Relaxed crystal structures

TaNb2MoCo2 (Fmm2), relaxed in r2SCAN:
{"group": "Fmm2", "cell": {"a": 4.922, "b": 8.555, "c": 8.527}, "sites": [["Ta", "4a", 0, 0, 0], ["Nb", "8c", 0, 0.1602, 0.3413], ["Mo", "4a", 0, 0, 0.6813], ["Co", "8b", 0.25, 0.25, 0.0917]]}

Hf3TaAg2 (P4mm), relaxed in r2SCAN:
{"group": "P4mm", "cell": {"a": 3.067, "c": 12.542}, "sites": [["Ag", "1a", 0, 0, 0], ["Hf", "1b", 0.5, 0.5, 0.1697], ["Hf", "1a", 0, 0, 0.3399], ["Ag", "1b", 0.5, 0.5, 0.5063], ["Hf", "1a", 0, 0, 0.6747], ["Ta", "1b", 0.5, 0.5, 0.8423]]}

TaHgPbBi (P4/nmm), relaxed in r2SCAN:
{"group": "P4/nmm", "origin": 2, "cell": {"a": 3.533, "c": 16.756}, "sites": [["Ta", "2c", 0.25, 0.25, 0.0402], ["Bi", "2c", 0.25, 0.25, 0.8536], ["Pb", "2c", 0.25, 0.25, 0.3276], ["Hg", "2c", 0.25, 0.25, 0.5531]]}

CaHf2TaHg2 (P4/mmm), relaxed in r2SCAN:
{"group": "P4/mmm", "cell": {"a": 3.472, "c": 11.001}, "sites": [["Ta", "1a", 0, 0, 0], ["Hf", "2h", 0.5, 0.5, 0.1479], ["Hg", "2g", 0, 0, 0.3066], ["Ca", "1d", 0.5, 0.5, 0.5]]}

Lu2Hf2TaAg3 (P4/mmm), relaxed in r2SCAN:
{"group": "P4/mmm", "cell": {"a": 3.393, "c": 14.487}, "sites": [["Ta", "1a", 0, 0, 0], ["Hf", "2h", 0.5, 0.5, 0.1169], ["Ag", "2g", 0, 0, 0.239], ["Lu", "2h", 0.5, 0.5, 0.3719], ["Ag", "1b", 0, 0, 0.5]]}

TaHgPbSb (P4/nmm), relaxed in r2SCAN:
{"group": "P4/nmm", "origin": 2, "cell": {"a": 3.471, "c": 18.212}, "sites": [["Ta", "2c", 0.25, 0.25, 0.0408], ["Sb", "2c", 0.25, 0.25, 0.8745], ["Hg", "2c", 0.25, 0.25, 0.2758], ["Pb", "2c", 0.25, 0.25, 0.5648]]}

TaHgPbSb (P4/nmm), relaxed in r2SCAN:
{"group": "P4/nmm", "origin": 2, "cell": {"a": 3.518, "c": 16.073}, "sites": [["Ta", "2c", 0.25, 0.25, 0.046], ["Sb", "2c", 0.25, 0.25, 0.8591], ["Pb", "2c", 0.25, 0.25, 0.3153], ["Hg", "2c", 0.25, 0.25, 0.5563]]}

TaCdPbSb (P4/nmm), relaxed in r2SCAN:
{"group": "P4/nmm", "origin": 2, "cell": {"a": 3.608, "c": 14.695}, "sites": [["Ta", "2c", 0.25, 0.25, 0.0535], ["Sb", "2c", 0.25, 0.25, 0.8539], ["Cd", "2c", 0.25, 0.25, 0.2775], ["Pb", "2c", 0.25, 0.25, 0.5855]]}

TaHgPbBi (P4/nmm), relaxed in r2SCAN:
{"group": "P4/nmm", "origin": 2, "cell": {"a": 3.496, "c": 18.514}, "sites": [["Ta", "2c", 0.25, 0.25, 0.0381], ["Bi", "2c", 0.25, 0.25, 0.8686], ["Hg", "2c", 0.25, 0.25, 0.2848], ["Pb", "2c", 0.25, 0.25, 0.5626]]}

TaCdPbBi (P4/nmm), relaxed in r2SCAN:
{"group": "P4/nmm", "origin": 2, "cell": {"a": 3.633, "c": 15.133}, "sites": [["Ta", "2c", 0.25, 0.25, 0.0474], ["Bi", "2c", 0.25, 0.25, 0.847], ["Cd", "2c", 0.25, 0.25, 0.2896], ["Pb", "2c", 0.25, 0.25, 0.5809]]}

Lu2Hf2TaAg3 (P4/nmm), relaxed in r2SCAN:
{"group": "P4/nmm", "origin": 2, "cell": {"a": 3.387, "c": 29.093}, "sites": [["Ta", "2c", 0.25, 0.25, 0.0258], ["Hf", "2c", 0.25, 0.25, 0.9146], ["Ag", "2c", 0.25, 0.25, 0.1455], ["Lu", "2c", 0.25, 0.25, 0.7879], ["Ag", "2c", 0.25, 0.25, 0.2764], ["Lu", "2c", 0.25, 0.25, 0.6603], ["Ag", "2c", 0.25, 0.25, 0.4064], ["Hf", "2c", 0.25, 0.25, 0.5331]]}

Lu2Hf2TaAg3 (P4/nmm), relaxed in r2SCAN:
{"group": "P4/nmm", "origin": 2, "cell": {"a": 3.457, "c": 27.948}, "sites": [["Ta", "2c", 0.25, 0.25, 0.0237], ["Hf", "2c", 0.25, 0.25, 0.9118], ["Hf", "2c", 0.25, 0.25, 0.1559], ["Ag", "2c", 0.25, 0.25, 0.7847], ["Lu", "2c", 0.25, 0.25, 0.2831], ["Ag", "2c", 0.25, 0.25, 0.6508], ["Lu", "2c", 0.25, 0.25, 0.4125], ["Ag", "2c", 0.25, 0.25, 0.5263]]}
